Relaxed structures: Rh(111) on LiGaO2(010) (β-NaFeO2 structure)

The metal film is strained to fit the substrate, and the learned potential PET-MAD placed it. DFT then relaxed the substrate's upper half and the film's two nearest planes, with the rest of the film rigid.

The substrate's slab alone (24 Ga, 24 Li and 48 O atoms), relaxed in r2SCAN+rVV10:
96
Lattice="4.9863 5.373 0 -9.9726 5.373 0 0 0 30.9239" pbc="T T F"
O -4.338 4.988 5.5
O 0.648 4.988 5.5
O -4.338 10.361 5.5
Li -7.501 4.929 5.558
Li -2.515 4.929 5.558
Li 2.471 4.929 5.558
O -1.803 3.109 5.654
O -6.789 8.482 5.654
O -1.803 8.482 5.654
Ga -5.042 3.453 5.855
Ga -0.056 3.453 5.855
Ga -5.042 8.826 5.855
Li 0.06 0.525 7.061
Ga -2.461 2.236 7.132
O -4.309 2.325 7.083
O 0.677 2.325 7.083
Li -4.926 5.898 7.061
Li 0.06 5.898 7.061
Ga -7.447 7.609 7.132
Ga -2.461 7.609 7.132
O -4.309 7.698 7.083
O -6.891 5.863 7.204
O -1.905 5.863 7.204
O 3.082 5.863 7.204
O -1.908 3.174 8.642
O -6.894 8.547 8.642
O -1.908 8.547 8.642
Ga -7.452 4.931 8.702
Ga -2.466 4.931 8.702
Ga 2.52 4.931 8.702
Li -4.935 3.132 8.771
Li 0.051 3.132 8.771
O -4.317 5.002 8.779
O 0.669 5.002 8.779
Li -4.935 8.505 8.771
O -4.317 10.375 8.779
O -6.808 5.753 10.229
O -1.821 5.753 10.229
O 3.165 5.753 10.229
Ga 0.029 0.447 10.305
Li -2.443 2.248 10.294
Ga -4.957 5.82 10.305
Ga 0.029 5.82 10.305
Li -7.429 7.621 10.294
Li -2.443 7.621 10.294
O 0.58 2.203 10.372
O -4.407 7.576 10.372
O 0.58 7.576 10.372
O -4.407 4.89 11.807
O 0.58 4.89 11.807
O -4.407 10.263 11.807
Ga -4.957 3.134 11.875
Ga 0.029 3.134 11.875
Li -7.429 4.934 11.886
Li -2.443 4.934 11.886
Li 2.543 4.934 11.886
Ga -4.957 8.507 11.875
O -1.821 3.066 11.95
O -6.808 8.439 11.95
O -1.821 8.439 11.95
Li 0.051 0.445 13.408
O 0.668 2.315 13.4
Li -4.935 5.818 13.408
Li 0.051 5.818 13.408
O -4.318 7.688 13.4
O 0.668 7.688 13.4
Ga -2.466 2.244 13.478
O -6.895 5.86 13.537
O -1.908 5.86 13.537
O 3.078 5.86 13.537
Ga -7.452 7.617 13.478
Ga -2.466 7.617 13.478
O -1.905 3.176 14.975
Ga -7.447 4.923 15.047
Ga -2.461 4.923 15.047
Ga 2.526 4.923 15.047
O -6.892 8.549 14.975
O -1.906 8.549 14.975
Li -4.926 3.211 15.119
Li 0.06 3.211 15.119
O -9.296 5.012 15.095
O -4.31 5.012 15.095
O 0.677 5.012 15.095
Li -4.926 8.584 15.119
Ga -0.056 0.766 16.323
Ga -5.042 6.139 16.323
Ga -0.055 6.139 16.323
O -6.789 5.795 16.523
O -1.803 5.795 16.523
O 3.183 5.795 16.523
Li -2.515 2.242 16.62
Li -7.502 7.615 16.62
Li -2.515 7.615 16.62
O 0.647 2.301 16.679
O -4.339 7.674 16.679
O 0.647 7.674 16.679

The strained film alone (52 Rh atoms), relaxed in r2SCAN+rVV10:
52
Lattice="4.9863 5.373 0 -9.9726 5.373 0 0 0 30.9239" pbc="T T F"
Rh 0.318 0.426 18.992
Rh -1.217 2.492 18.992
Rh 1.468 2.906 18.992
Rh -5.436 4.145 18.992
Rh -2.751 4.559 18.992
Rh -0.066 4.972 18.992
Rh 2.619 5.385 18.992
Rh -6.97 6.212 18.992
Rh -4.285 6.625 18.992
Rh -1.6 7.039 18.992
Rh 1.085 7.452 18.992
Rh -5.819 8.692 18.992
Rh -3.134 9.105 18.992
Rh -1.134 0.953 21.154
Rh -2.668 3.02 21.154
Rh 0.017 3.433 21.154
Rh 2.702 3.846 21.154
Rh -6.887 4.673 21.154
Rh -4.202 5.086 21.154
Rh -1.517 5.499 21.154
Rh 1.168 5.913 21.154
Rh -8.421 6.739 21.154
Rh -5.736 7.153 21.154
Rh -3.051 7.566 21.154
Rh -0.366 7.979 21.154
Rh -4.586 9.633 21.154
Rh -2.58 1.481 23.31
Rh 0.105 1.894 23.31
Rh -4.115 3.547 23.31
Rh -1.43 3.961 23.31
Rh 1.255 4.374 23.31
Rh 3.94 4.787 23.31
Rh -8.334 5.201 23.31
Rh -5.649 5.614 23.31
Rh -2.964 6.027 23.31
Rh -0.279 6.441 23.31
Rh -7.183 7.68 23.31
Rh -4.498 8.094 23.31
Rh -1.813 8.507 23.31
Rh 0.233 0.379 25.497
Rh -1.302 2.445 25.497
Rh 1.383 2.859 25.497
Rh -5.521 4.098 25.497
Rh -2.836 4.512 25.497
Rh -0.151 4.925 25.497
Rh 2.534 5.338 25.497
Rh -7.055 6.165 25.497
Rh -4.37 6.578 25.497
Rh -1.685 6.992 25.497
Rh 1 7.405 25.497
Rh -5.905 8.645 25.497
Rh -3.219 9.058 25.497
